Relaxed point defects in AgGaTeSe (I212121)

Each is one defect in a periodic cell, named by the atoms that it adds and removes. Nearby atoms may have rearranged, and its site needn't be the most stable one. Unless it was free, the lattice is the bulk crystal's, which may come from another functional.

Ag in place of one Te atom (Ag13Ga12Se12Te11, charge -2, atomic moments summing to 0.6 μB), loosely relaxed in r2SCAN+rVV10:
48
Lattice="-3.027 -9.4271 -5.7189 3.027 -9.4271 5.7189 -12.1082 0 0" pbc="T T T"
Ag -2.908 -7.695 -4.362
Ga -6.114 -11.032 -4.266
Ag -9.505 -8.711 -4.048
Te -7.692 -6.583 -3.023
Te -13.313 -12.419 -2.775
Ag -11.559 -10.304 -2.799
Te -4.596 -9.414 -2.834
Te -13.227 -6.523 -2.662
Te -7.716 -12.28 -2.58
Ag -9.332 -9.865 -1.449
Ag -9.179 -4.879 -1.39
Ag -3.004 -4.895 -1.371
Ga -6.269 -14.13 -1.309
Ga -6.098 -7.84 -1.342
Ga -12.159 -14.122 -1.229
Ag -3.069 -11.094 -1.217
Ga -11.588 -8.319 -1.14
Se -7.52 -3.025 -0.304
Se -1.576 -15.598 -0.02
Se -10.478 -12.853 -0.025
Se -4.608 -12.871 0.01
Se -1.621 -9.141 0.02
Se -4.663 -6.409 0.032
Se -1.651 -2.991 0.023
Se -4.578 -0.326 -0.019
Se -10.823 -0.352 0.121
Se -7.519 -15.601 0.167
Se -7.482 -9.153 0.191
Se -10.564 -6.482 0.205
Ga -8.296 -0.72 0.403
Ag 0.115 -10.934 1.031
Ga -3.13 -14.287 1.348
Ga -3.083 -7.791 1.346
Ag 0.145 -4.462 1.346
Ga -9.118 -14.247 1.424
Ag -5.942 -11.038 1.38
Ag -6.04 -4.484 1.355
Ga -9.008 -7.766 1.533
Te -1.45 -12.704 2.632
Te -1.684 -6.097 2.798
Te -7.731 -12.549 2.887
Te 1.498 -9.389 2.854
Te -4.407 -9.412 2.971
Te -7.566 -6.222 3.005
Ga -2.861 -11.192 4.188
Ga -9.238 -11.005 4.381
Ag -0.256 -7.835 4.395
Ag -6.183 -7.956 4.647

Ag in place of one Ga atom (Ag13Ga11Se12Te12, charge -2), loosely relaxed in r2SCAN+rVV10:
48
Lattice="-3.027 -9.4271 -5.7189 3.027 -9.4271 5.7189 -12.1082 0 0" pbc="T T T"
Ag -2.85 -7.788 -4.43
Ga -12.027 -11.057 -4.337
Ga -6.023 -11.057 -4.333
Te -10.547 -9.328 -3.083
Te -4.675 -9.317 -2.928
Te -7.588 -6.181 -2.908
Te -13.527 -12.516 -2.787
Te -7.51 -12.503 -2.759
Te -13.515 -6.224 -2.726
Ga -12.14 -14.187 -1.358
Ga -5.998 -14.129 -1.367
Ga -12.091 -8.017 -1.423
Ga -6.149 -7.745 -1.388
Ag -3.193 -10.912 -1.274
Ag -3.305 -4.656 -1.286
Ag -9.269 -10.905 -1.237
Ag -9.312 -4.705 -1.222
Se -1.336 -9.421 -0.124
Se -4.612 -6.546 -0.062
Se -4.516 -0.431 -0.071
Se -7.562 -15.512 -0.043
Se -10.525 -12.923 -0.03
Se -7.582 -9.216 -0.016
Se -10.604 -6.65 -0.003
Se -7.597 -3.07 0.029
Se -1.536 -3.032 0.013
Se -1.498 -15.504 0.055
Se -4.561 -12.755 0.05
Se -10.673 -0.38 0.108
Ag -5.759 -17.23 0.97
Ag 0.341 -10.965 1.141
Ag -5.869 -4.702 1.236
Ag -5.91 -10.851 1.326
Ag -2.897 -7.955 1.325
Ag 0.188 -4.701 1.254
Ga -9.012 -14.219 1.39
Ga -2.995 -14.087 1.364
Ga -9.051 -7.898 1.395
Te -1.588 -12.407 2.735
Te -7.663 -12.483 2.795
Te -7.618 -6.258 2.837
Te -1.523 -6.16 2.863
Te 1.551 -9.342 2.99
Te -4.521 -9.326 3.07
Ga -3.195 -11.067 4.327
Ga -9.166 -11.054 4.385
Ag -6.298 -7.885 4.612
Ag -0.215 -7.77 4.601

Ag in place of one Ga atom (Ag13Ga11Se12Te12, charge -1, atomic moments summing to 0.7 μB), relaxed in r2SCAN+rVV10:
48
Lattice="-3.027 -9.4271 -5.7189 3.027 -9.4271 5.7189 -12.1082 0 0" pbc="T T T"
Ag -8.799 -7.815 -4.708
Ag -2.841 -7.788 -4.435
Ga -6.011 -11.06 -4.327
Ga -12.043 -11.048 -4.331
Te -10.57 -9.332 -3.059
Te -4.651 -9.324 -2.938
Te -7.583 -6.187 -2.895
Te -13.552 -12.549 -2.809
Te -7.519 -12.504 -2.776
Te -13.521 -6.2 -2.735
Ga -12.132 -14.181 -1.357
Ga -6.024 -14.115 -1.36
Ga -12.12 -7.996 -1.42
Ga -6.14 -7.765 -1.407
Ag -3.184 -10.935 -1.292
Ag -3.292 -4.652 -1.268
Ag -9.256 -10.904 -1.24
Ag -9.3 -4.718 -1.214
Se -1.35 -9.434 -0.121
Se -4.63 -6.533 -0.064
Se -4.503 -0.409 -0.051
Se -7.551 -15.516 -0.028
Se -10.524 -12.908 -0.033
Se -4.556 -12.758 0.04
Se -7.562 -9.219 -0.012
Se -10.608 -6.65 -0.004
Se -7.603 -3.035 0.012
Se -1.517 -3.035 0.023
Se -1.495 -15.5 0.054
Se -10.642 -0.349 0.074
Ag 0.333 -10.965 1.156
Ag -5.9 -4.691 1.219
Ag -5.893 -10.857 1.337
Ag -2.935 -7.964 1.279
Ag 0.15 -4.761 1.266
Ga -9.006 -14.197 1.38
Ga -2.998 -14.093 1.369
Ga -9.045 -7.904 1.392
Te -1.578 -12.416 2.739
Te -7.637 -12.483 2.805
Te -7.617 -6.248 2.82
Te -1.584 -6.227 2.877
Te 1.551 -9.342 2.989
Te -4.506 -9.304 3.077
Ga -3.147 -11.062 4.341
Ga -9.156 -11.047 4.377
Ag -6.295 -7.852 4.605
Ag -0.203 -7.772 4.61

Ga in place of one Se atom (Ag12Ga13Se11Te12, charge +1), relaxed in r2SCAN+rVV10:
48
Lattice="-3.027 -9.4271 -5.7189 3.027 -9.4271 5.7189 -12.1082 0 0" pbc="T T T"
Ag -2.966 -7.75 -4.497
Ga -12.116 -11.042 -4.419
Ag -9.045 -7.937 -4.372
Ga -6.086 -10.989 -4.314
Te -13.716 -12.569 -3.063
Te -4.59 -9.382 -2.922
Te -13.48 -6.183 -2.924
Te -10.709 -9.53 -2.786
Te -7.504 -6.278 -2.811
Te -7.539 -12.571 -2.724
Ga -12.294 -13.957 -1.402
Ga -6.028 -7.865 -1.375
Ga -12.149 -7.838 -1.395
Ga -6.05 -14.221 -1.328
Ag -3.134 -11.062 -1.318
Ag -3.104 -4.752 -1.305
Ag -9.057 -10.913 -1.117
Ag -8.998 -4.767 -1.05
Se -1.557 -15.524 -0.098
Se -1.604 -9.194 -0.099
Se -4.538 -12.859 -0.001
Ga -10.594 -12.773 -0.002
Se -10.593 -6.596 -0.002
Se -4.536 -6.519 -0.002
Se -7.452 -2.905 0.027
Se -1.627 -2.902 -0.038
Se -10.593 -0.21 -0.001
Se -4.537 -0.228 -0.004
Se -7.518 -15.524 0.087
Se -7.472 -9.193 0.09
Ag -0.083 -4.761 1.041
Ag -0.019 -10.909 1.111
Ga -3.025 -14.224 1.322
Ag -5.94 -11.054 1.313
Ag -5.973 -4.748 1.295
Ga -8.886 -13.954 1.393
Ga -3.041 -7.863 1.369
Ga -9.034 -7.837 1.389
Te -1.54 -12.57 2.716
Te -10.473 -9.53 2.78
Te -1.568 -6.275 2.808
Te -4.483 -9.377 2.915
Te -7.698 -6.184 2.918
Te -7.465 -12.567 3.053
Ga -2.991 -10.988 4.308
Ga -9.065 -11.042 4.414
Ag -0.031 -7.94 4.361
Ag -6.114 -7.755 4.495

Ga in place of one Se atom (Ag12Ga13Se11Te12, charge +3), relaxed in r2SCAN+rVV10:
48
Lattice="-3.027 -9.4271 -5.7189 3.027 -9.4271 5.7189 -12.1082 0 0" pbc="T T T"
Ag -2.954 -7.853 -4.489
Ga -12.098 -11.053 -4.42
Ag -9.036 -7.904 -4.409
Ga -6.106 -10.982 -4.291
Te -13.662 -12.537 -2.941
Te -4.612 -9.387 -2.889
Te -13.536 -6.237 -2.918
Te -10.696 -9.488 -2.834
Te -7.528 -6.262 -2.817
Te -7.572 -12.578 -2.733
Ga -12.332 -14.164 -1.455
Ga -6.029 -14.189 -1.354
Ga -12.128 -7.83 -1.38
Ga -6.056 -7.848 -1.365
Ag -3.145 -11.011 -1.273
Ag -3.086 -4.734 -1.261
Ag -9.075 -10.869 -1.178
Ag -9.043 -4.698 -1.106
Se -1.57 -9.191 -0.091
Se -7.531 -15.557 -0.006
Se -1.543 -15.557 -0.004
Se -4.538 -12.844 0
Ga -10.591 -12.618 -0.004
Se -10.591 -6.541 -0.004
Se -4.538 -6.509 -0.001
Se -7.475 -2.926 -0.014
Se -1.6 -2.927 0.004
Se -10.593 -0.267 -0.003
Se -4.537 -0.229 -0.002
Se -7.505 -9.191 0.082
Ag -0.033 -4.698 1.099
Ag -0.004 -10.872 1.168
Ga -3.042 -14.19 1.346
Ag -5.933 -11.006 1.271
Ag -5.991 -4.729 1.255
Ga -8.85 -14.163 1.445
Ga -9.055 -7.831 1.374
Ga -3.018 -7.849 1.359
Te -1.501 -12.581 2.728
Te -10.489 -9.489 2.827
Te -1.545 -6.264 2.812
Te -7.52 -12.539 2.934
Te -4.463 -9.385 2.884
Te -7.648 -6.236 2.908
Ga -2.965 -10.981 4.283
Ga -9.086 -11.053 4.411
Ag -0.039 -7.906 4.403
Ag -6.126 -7.855 4.485

Ga in place of one Se atom (Ag12Ga13Se11Te12, charge -1), loosely relaxed in r2SCAN+rVV10:
48
Lattice="-3.027 -9.4271 -5.7189 3.027 -9.4271 5.7189 -12.1082 0 0" pbc="T T T"
Ag -8.702 -7.787 -4.514
Ag -2.861 -7.8 -4.489
Ga -12.028 -11.051 -4.397
Ga -6.086 -11.062 -4.249
Te -10.646 -9.292 -3.051
Te -13.554 -12.572 -2.921
Te -4.616 -9.371 -2.918
Te -13.533 -6.219 -2.787
Te -7.466 -6.14 -2.731
Te -7.634 -12.431 -2.568
Ga -12.193 -7.946 -1.412
Ga -12.157 -14.164 -1.293
Ga -6.14 -14.196 -1.337
Ag -3.151 -11.05 -1.306
Ga -6.071 -7.852 -1.349
Ag -3.234 -4.625 -1.323
Ag -9.296 -4.715 -1.058
Ag -9.57 -10.769 -0.967
Se -1.594 -15.642 -0.061
Se -7.479 -2.988 -0.059
Ga -10.591 -12.863 -0.004
Se -4.538 -12.901 -0.002
Se -7.514 -9.277 -0.007
Se -1.562 -9.278 -0.004
Se -10.591 -6.741 -0.002
Se -4.539 -6.517 -0.001
Se -1.597 -2.986 0.049
Se -4.538 -0.378 -0.003
Se -10.593 -0.318 -0.001
Se -7.483 -15.639 0.051
Ag 0.494 -10.77 0.957
Ag 0.221 -4.71 1.048
Ga -9.027 -14.164 1.289
Ga -2.933 -14.196 1.327
Ag -5.929 -11.046 1.299
Ga -3.002 -7.852 1.342
Ag -5.847 -4.623 1.322
Ga -8.986 -7.945 1.404
Te -1.441 -12.432 2.565
Te -1.605 -6.137 2.721
Te -7.649 -6.222 2.786
Te -7.629 -12.571 2.914
Te -4.461 -9.37 2.91
Te 1.575 -9.294 3.04
Ga -2.989 -11.062 4.242
Ga -9.154 -11.05 4.39
Ag -6.215 -7.807 4.488
Ag -0.376 -7.79 4.504

Ga in place of one Se atom (Ag12Ga13Se11Te12, charge -3), relaxed in r2SCAN+rVV10:
48
Lattice="-3.027 -9.4271 -5.7189 3.027 -9.4271 5.7189 -12.1082 0 0" pbc="T T T"
Ag -2.897 -7.582 -4.406
Ga -12.078 -11.077 -4.284
Ga -5.999 -11.112 -4.345
Ag -8.955 -7.949 -4.349
Te -4.588 -9.351 -2.965
Te -13.25 -6.081 -2.965
Te -1.525 -12.624 -2.879
Te -10.61 -9.581 -2.766
Te -7.531 -12.432 -2.653
Te -7.544 -6.216 -2.738
Ag -3.108 -4.862 -1.465
Ga -6.049 -14.234 -1.438
Ga -12.346 -8.003 -1.449
Ga -6.089 -7.901 -1.369
Ag -3.207 -11.05 -1.291
Ga -12.175 -14.139 -1.216
Ag -9.423 -4.788 -1.056
Ag -9.57 -11.324 -0.682
Se -1.74 -15.661 -0.079
Se -7.561 -9.335 -0.08
Se -1.54 -2.98 -0.123
Se -7.409 -15.576 0.009
Se -4.574 -12.906 0.018
Se -10.629 -6.847 -0.003
Se -4.555 -6.561 -0.005
Se -7.628 -3.053 0.028
Se -4.619 -0.428 0.036
Se -1.633 -9.385 0.099
Se -10.602 -0.275 0.135
Ga -11.141 -12.964 0.6
Ga -8.902 -13.72 0.817
Ag 0.293 -4.679 0.889
Ag 0.454 -10.63 1.198
Ag -5.879 -10.914 1.282
Ag -5.855 -4.631 1.327
Ga -2.994 -14.203 1.369
Ga -8.925 -7.91 1.372
Ga -3.036 -7.906 1.374
Te -1.521 -6.185 2.632
Te -1.551 -12.485 2.746
Te -7.665 -6.16 2.826
Te -7.546 -12.519 2.852
Te -4.512 -9.303 3.023
Te -10.414 -9.184 3.136
Ga -3.145 -11.144 4.329
Ga -9.024 -11.008 4.359
Ag -0.503 -7.876 4.515
Ag -6.297 -7.722 4.614

Ga in place of one Te atom (Ag12Ga13Se12Te11, charge +1), relaxed in r2SCAN+rVV10:
48
Lattice="-3.027 -9.4271 -5.7189 3.027 -9.4271 5.7189 -12.1082 0 0" pbc="T T T"
Ag -9.016 -7.953 -4.514
Ag -2.914 -7.771 -4.495
Ga -11.792 -10.989 -4.446
Ga -6.068 -11.055 -4.332
Ga -10.654 -9.401 -2.89
Te -4.63 -9.397 -2.929
Te -7.618 -12.524 -2.804
Te -13.391 -12.347 -2.758
Te -7.618 -6.309 -2.828
Te -13.441 -6.382 -2.745
Ga -12.177 -14.154 -1.352
Ga -6.126 -7.906 -1.391
Ga -6.182 -14.2 -1.331
Ag -3.163 -4.799 -1.296
Ag -3.182 -10.982 -1.213
Ga -11.878 -7.94 -1.239
Ag -9.348 -4.806 -1.238
Ag -9.219 -10.933 -1.142
Se -7.573 -3.096 -0.152
Se -1.579 -15.551 -0.033
Se -10.61 -12.859 0.032
Se -4.622 -12.852 -0.013
Se -1.479 -9.257 -0.012
Se -7.679 -9.187 0.01
Se -4.571 -6.621 -0.019
Se -1.604 -2.995 -0.03
Se -4.647 -0.361 0.005
Se -7.635 -15.609 0.059
Se -10.616 -0.352 0.125
Se -10.677 -6.47 0.254
Ag -5.996 -10.914 1.221
Ag -5.95 -4.73 1.181
Ga -3.092 -14.202 1.317
Ag 0.1 -10.959 1.264
Ga -2.968 -7.888 1.341
Ga -9.08 -14.176 1.442
Ag 0.084 -4.437 1.412
Ga -9.097 -7.822 1.495
Te -1.595 -12.616 2.751
Te -7.64 -12.511 2.827
Te -1.625 -6.182 2.808
Te -4.487 -9.359 2.898
Te -7.607 -6.223 2.876
Te 1.55 -9.395 2.989
Ga -3.1 -11.106 4.25
Ga -9.111 -11.039 4.414
Ag -6.295 -7.936 4.545
Ag -0.257 -7.872 4.492

Ga in place of one Te atom (Ag12Ga13Se12Te11, charge +3), loosely relaxed in r2SCAN+rVV10:
48
Lattice="-3.027 -9.4271 -5.7189 3.027 -9.4271 5.7189 -12.1082 0 0" pbc="T T T"
Ag -2.952 -7.855 -4.556
Ga -6.008 -11.039 -4.362
Te -4.666 -9.321 -2.953
Te -7.527 -12.541 -2.851
Te -13.491 -6.329 -2.919
Te -7.611 -6.156 -2.737
Te -13.45 -12.263 -2.591
Ga -11.403 -10.311 -1.74
Ga -6.107 -14.175 -1.391
Ga -6.161 -7.852 -1.387
Ga -12.176 -14.241 -1.332
Ag -3.102 -4.735 -1.337
Ag -8.989 -11.059 -1.085
Ag -3.506 -10.858 -1.086
Ga -12.225 -7.612 -1.099
Ag -9.1 -4.367 -1.112
Se -4.482 -6.625 -0.096
Se -10.692 -0.408 -0.05
Se -7.578 -15.59 -0.05
Se -1.574 -15.566 0.004
Se -10.581 -12.918 0.014
Se -4.551 -12.932 0.008
Se -7.593 -9.215 0.044
Se -1.557 -9.205 0.003
Se -10.475 -6.479 0.012
Se -1.524 -3.003 -0.027
Se -4.603 -0.334 0.058
Se -7.312 -2.916 0.221
Ga -9.56 -2.368 0.687
Ag -5.619 -17.031 0.955
Ag 0.097 -10.988 1.054
Ag -5.806 -10.933 1.14
Ag 0.299 -4.471 1.2
Ag -5.793 -4.912 1.303
Ga -8.916 -14.181 1.387
Ga -3.01 -14.186 1.422
Ga -9.084 -7.913 1.46
Ga -3.039 -7.807 1.461
Te -1.521 -6.13 2.741
Te -1.55 -12.516 2.773
Te -7.614 -12.431 2.782
Te -7.653 -6.257 2.841
Te 1.399 -9.353 2.877
Te -4.526 -9.342 2.947
Ga -9.272 -11.007 4.242
Ga -3.039 -10.994 4.277
Ag -0.323 -7.813 4.534
Ag -6.293 -7.89 4.559

Ga in place of one Te atom (Ag12Ga13Se12Te11, charge -1), relaxed in r2SCAN+rVV10:
48
Lattice="-3.027 -9.4271 -5.7189 3.027 -9.4271 5.7189 -12.1082 0 0" pbc="T T T"
Ag -8.758 -8.019 -4.479
Ag -2.833 -7.769 -4.494
Ga -11.838 -10.7 -4.371
Ga -6.02 -11.085 -4.325
Ga -10.335 -9.439 -2.854
Te -4.636 -9.36 -2.941
Te -7.52 -12.592 -2.785
Te -13.436 -12.335 -2.824
Te -7.566 -6.229 -2.788
Te -13.533 -6.234 -2.737
Ga -12.023 -8.149 -1.543
Ga -12.184 -14.067 -1.388
Ga -6.094 -7.861 -1.364
Ga -6.123 -14.285 -1.329
Ag -3.23 -11.022 -1.246
Ag -9.025 -10.863 -1.192
Ag -9.365 -4.696 -1.174
Ag -3.202 -4.656 -1.245
Se -10.526 -12.807 -0.07
Se -7.626 -2.996 -0.074
Se -4.495 -0.418 -0.095
Se -1.513 -15.515 -0.02
Se -4.595 -12.912 0
Se -1.611 -9.258 -0.045
Se -10.695 -6.598 0.025
Se -4.544 -6.565 -0.001
Se -1.514 -2.997 0.008
Se -10.678 -0.316 -0.001
Se -7.554 -15.658 0.126
Se -7.513 -9.164 0.116
Ag 0.101 -10.946 1.129
Ag -5.972 -4.661 1.157
Ga -3.021 -14.199 1.35
Ag -5.859 -10.959 1.272
Ag 0.271 -4.576 1.266
Ga -9.096 -14.187 1.394
Ga -2.99 -7.899 1.366
Ga -9.108 -7.786 1.382
Te -1.595 -12.522 2.733
Te -7.665 -12.497 2.782
Te -7.66 -6.178 2.832
Te -1.559 -6.203 2.767
Te -10.584 -9.369 2.872
Te -4.49 -9.316 2.982
Ga -3.124 -11.106 4.298
Ga -9.167 -11.003 4.332
Ag -0.165 -7.817 4.487
Ag -6.319 -7.8 4.566

Ga in place of one Te atom (Ag12Ga13Se12Te11, charge -3), relaxed in r2SCAN+rVV10:
48
Lattice="-3.027 -9.4271 -5.7189 3.027 -9.4271 5.7189 -12.1082 0 0" pbc="T T T"
Ag -2.856 -7.898 -4.45
Ga -6.101 -11.094 -4.262
Ga -11.963 -10.998 -4.102
Ag -8.99 -8.31 -4.031
Ga -10.828 -9.39 -2.771
Te -4.646 -9.421 -2.83
Te -7.523 -6.278 -2.818
Te -1.535 -12.638 -2.748
Te -7.637 -12.541 -2.667
Te -1.651 -6.208 -2.659
Ag -8.697 -10.145 -1.75
Ga -12.187 -7.995 -1.44
Ga -12.256 -14.26 -1.27
Ga -6.039 -7.782 -1.304
Ag -3.309 -4.437 -1.3
Ga -6.22 -14.241 -1.207
Ag -9.245 -4.707 -1.234
Ag -3.061 -10.946 -1.134
Ag -9.314 -17.246 -0.974
Ag -11.063 -10.427 -0.277
Se -1.62 -15.689 0.04
Se -10.599 -13.056 -0.043
Se -4.557 -12.926 0.022
Se -10.655 -6.558 0.012
Se -4.572 -6.405 0.038
Se -7.602 -2.998 -0.015
Se -4.513 -0.361 -0.029
Se -1.565 -2.964 0.059
Se -10.663 -0.436 0.075
Se -1.623 -9.168 0.173
Se -7.353 -9.116 0.22
Se -7.517 -15.699 0.256
Ag 0.007 -4.772 1.303
Ga -9.206 -14.339 1.419
Ga -2.979 -14.19 1.428
Ag -5.891 -11.151 1.414
Ga -9.157 -7.882 1.365
Ga -3.177 -7.881 1.421
Ag -6.109 -4.684 1.359
Te -1.543 -12.319 2.567
Te -10.68 -9.632 2.578
Te -7.788 -12.605 2.835
Te -7.733 -6.336 2.927
Te -1.73 -6.275 2.894
Te -4.6 -9.379 3.065
Ga -3.065 -11.109 4.331
Ga -9.219 -10.974 4.333
Ag -0.071 -7.99 4.271

Ga in place of one Te atom (Ag12Ga13Se12Te11, charge +2, atomic moments summing to 0.6 μB), loosely relaxed in r2SCAN+rVV10:
48
Lattice="-3.027 -9.4271 -5.7189 3.027 -9.4271 5.7189 -12.1082 0 0" pbc="T T T"
Ag -2.88 -7.8 -4.544
Ga -6.013 -11.034 -4.356
Te -4.656 -9.303 -2.969
Te -7.521 -12.553 -2.84
Te -13.522 -6.29 -2.821
Te -7.609 -6.153 -2.731
Te -13.397 -12.177 -2.517
Ga -11.241 -10.249 -1.789
Ga -6.088 -14.199 -1.4
Ga -12.091 -7.871 -1.358
Ga -6.148 -7.848 -1.38
Ga -12.172 -14.209 -1.297
Ag -3.174 -4.675 -1.287
Ag -9.178 -4.459 -1.065
Ag -8.965 -11.132 -1.013
Ag -3.53 -10.825 -1.044
Se -4.497 -6.614 -0.068
Se -7.558 -15.616 -0.04
Se -1.589 -15.566 0.001
Se -4.576 -12.921 0.021
Se -7.604 -9.194 0.043
Se -1.612 -9.215 -0.004
Se -10.593 -6.503 0.029
Se -1.52 -2.989 -0.025
Se -10.708 -0.433 -0.035
Se -4.6 -0.354 0.025
Se -10.561 -12.996 0.099
Se -7.361 -2.912 0.201
Ga -9.652 -2.461 0.673
Ag -5.578 -17.045 0.944
Ag 0.132 -10.942 0.959
Ag -5.831 -10.91 1.173
Ag 0.415 -4.358 1.195
Ag -5.846 -4.886 1.293
Ga -8.93 -14.257 1.429
Ga -3.01 -14.171 1.419
Ga -9.112 -7.851 1.414
Ga -2.985 -7.817 1.437
Te -1.552 -12.475 2.746
Te -1.485 -6.101 2.711
Te -7.613 -12.455 2.784
Te 1.412 -9.35 2.843
Te -7.675 -6.252 2.863
Te -4.532 -9.295 2.956
Ga -9.27 -10.997 4.219
Ga -3.087 -11.004 4.259
Ag -0.319 -7.821 4.496
Ag -6.335 -7.89 4.596

Ga in place of one Te atom (Ag12Ga13Se12Te11, charge -2, atomic moments summing to 0.6 μB), relaxed in r2SCAN+rVV10:
48
Lattice="-3.027 -9.4271 -5.7189 3.027 -9.4271 5.7189 -12.1082 0 0" pbc="T T T"
Ag -2.903 -7.867 -4.448
Ga -6.09 -11.116 -4.261
Ga -12.02 -10.903 -4.276
Ag -8.972 -8.342 -4.019
Te -1.475 -12.531 -2.754
Ga -10.863 -9.452 -2.752
Te -4.659 -9.417 -2.841
Te -7.543 -6.29 -2.795
Te -7.625 -12.565 -2.662
Te -1.582 -6.258 -2.676
Ag -8.679 -10.148 -1.775
Ga -12.249 -14.215 -1.293
Ga -12.246 -8.08 -1.341
Ga -6.043 -7.794 -1.29
Ag -3.27 -4.491 -1.321
Ga -6.199 -14.27 -1.204
Ag -9.275 -4.722 -1.219
Ag -3.133 -10.963 -1.139
Ag -11.025 -10.434 -0.181
Se -1.614 -15.648 0.017
Se -10.573 -13.04 -0.047
Se -4.57 -12.934 0.033
Se -10.684 -6.587 0.013
Se -4.557 -6.418 0.039
Se -7.626 -2.989 -0.029
Se -10.731 -0.389 0.004
Se -4.522 -0.382 -0.016
Se -1.555 -2.996 0.061
Se -1.669 -9.228 0.221
Se -7.375 -9.124 0.228
Se -7.521 -15.722 0.263
Ag -6.096 -4.674 1.33
Ag 0.102 -4.719 1.313
Ga -9.162 -14.312 1.429
Ga -2.998 -14.204 1.427
Ag -5.867 -11.108 1.396
Ga -9.158 -7.866 1.387
Ga -3.159 -7.85 1.455
Te -1.547 -12.363 2.585
Te -10.693 -9.606 2.614
Te -7.748 -12.588 2.827
Te -7.735 -6.298 2.906
Te -1.674 -6.244 2.888
Te -4.583 -9.363 3.072
Ga -3.069 -11.117 4.321
Ga -9.248 -11.026 4.303
Ag -0.098 -7.981 4.319
Ag -6.292 -7.794 4.698

Ga in place of one Ag atom (Ag11Ga13Se12Te12, charge +2), loosely relaxed in r2SCAN+rVV10:
48
Lattice="-3.027 -9.4271 -5.7189 3.027 -9.4271 5.7189 -12.1082 0 0" pbc="T T T"
Ga -6.021 -11.068 -4.453
Ag -8.875 -7.813 -4.533
Ga -2.992 -7.866 -4.376
Ga -12.087 -11.002 -4.251
Te -4.616 -9.364 -2.93
Te -10.633 -9.33 -2.931
Te -13.594 -6.295 -2.863
Te -1.478 -12.537 -2.757
Te -7.454 -12.439 -2.767
Te -7.538 -6.209 -2.778
Ga -12.052 -14.199 -1.434
Ga -6.072 -14.173 -1.389
Ga -12.144 -7.964 -1.326
Ga -6.099 -7.796 -1.321
Ag -3.195 -10.96 -1.204
Ag -9.256 -10.94 -1.21
Ag -3.213 -4.689 -1.239
Ag -9.268 -4.648 -1.19
Se -1.39 -15.669 0.03
Se -7.551 -15.532 -0.001
Se -10.602 -12.87 -0.015
Se -4.465 -12.943 -0.017
Se -7.512 -9.279 -0.021
Se -1.552 -9.271 0.018
Se -10.596 -6.61 -0.032
Se -4.526 -6.558 0.04
Se -1.48 -2.999 -0.039
Se -7.638 -2.921 0.022
Se -4.551 -0.323 -0.029
Se -10.714 -0.153 0.086
Ag -5.833 -11.021 1.192
Ag 0.161 -10.955 1.197
Ag 0.201 -4.693 1.201
Ag -5.86 -4.571 1.216
Ga -9.022 -14.133 1.309
Ga -9.012 -7.902 1.322
Ga -2.958 -14.205 1.439
Ga -2.997 -7.886 1.414
Te -7.571 -6.227 2.718
Te -7.644 -12.485 2.808
Te -1.565 -12.491 2.789
Te -1.55 -6.215 2.789
Te -4.511 -9.373 2.932
Te -10.569 -9.313 2.876
Ga -9.201 -10.978 4.29
Ga -3.106 -11.04 4.34
Ag -6.198 -7.789 4.502
Ag -0.191 -7.817 4.521

Ga in place of one Ag atom (Ag11Ga13Se12Te12, charge +1, atomic moments summing to 0.7 μB), relaxed in r2SCAN+rVV10:
48
Lattice="-3.027 -9.4271 -5.7189 3.027 -9.4271 5.7189 -12.1082 0 0" pbc="T T T"
Ga -2.919 -7.831 -4.638
Ag -8.897 -7.813 -4.523
Ga -6.001 -11.038 -4.393
Ga -12 -11.108 -4.305
Te -4.573 -9.32 -2.964
Te -10.633 -9.365 -2.939
Te -13.564 -12.534 -2.787
Te -7.487 -12.451 -2.78
Te -13.599 -6.283 -2.83
Te -7.536 -6.199 -2.793
Ga -12.124 -14.171 -1.38
Ga -6.098 -14.156 -1.383
Ga -12.146 -7.949 -1.359
Ga -6.085 -7.817 -1.365
Ag -9.247 -10.938 -1.189
Ag -3.163 -10.942 -1.248
Ag -9.265 -4.67 -1.197
Ag -3.216 -4.695 -1.24
Se -7.569 -15.546 -0.015
Se -1.546 -15.48 0.046
Se -10.594 -12.875 -0.002
Se -4.568 -12.822 -0.02
Se -1.524 -9.271 0.023
Se -7.548 -9.225 -0.017
Se -10.61 -6.613 -0.013
Se -4.518 -6.591 0.028
Se -7.531 -3.01 -0.006
Se -1.511 -3 -0.021
Se -10.57 -0.38 0.043
Se -4.527 -0.304 -0.006
Ag -5.921 -10.938 1.23
Ag 0.186 -10.947 1.22
Ag -5.84 -4.656 1.239
Ag 0.17 -4.691 1.202
Ga -9.045 -14.179 1.336
Ga -3.058 -14.083 1.406
Ga -9.034 -7.875 1.367
Ga -2.986 -7.898 1.414
Te -7.646 -12.525 2.791
Te -1.56 -12.482 2.789
Te -7.605 -6.216 2.794
Te -1.567 -6.212 2.804
Te -10.534 -9.338 2.936
Te -4.492 -9.372 2.956
Ga -9.147 -11.041 4.324
Ga -3.053 -11.03 4.353
Ag -6.244 -7.843 4.528
Ag -0.149 -7.789 4.531
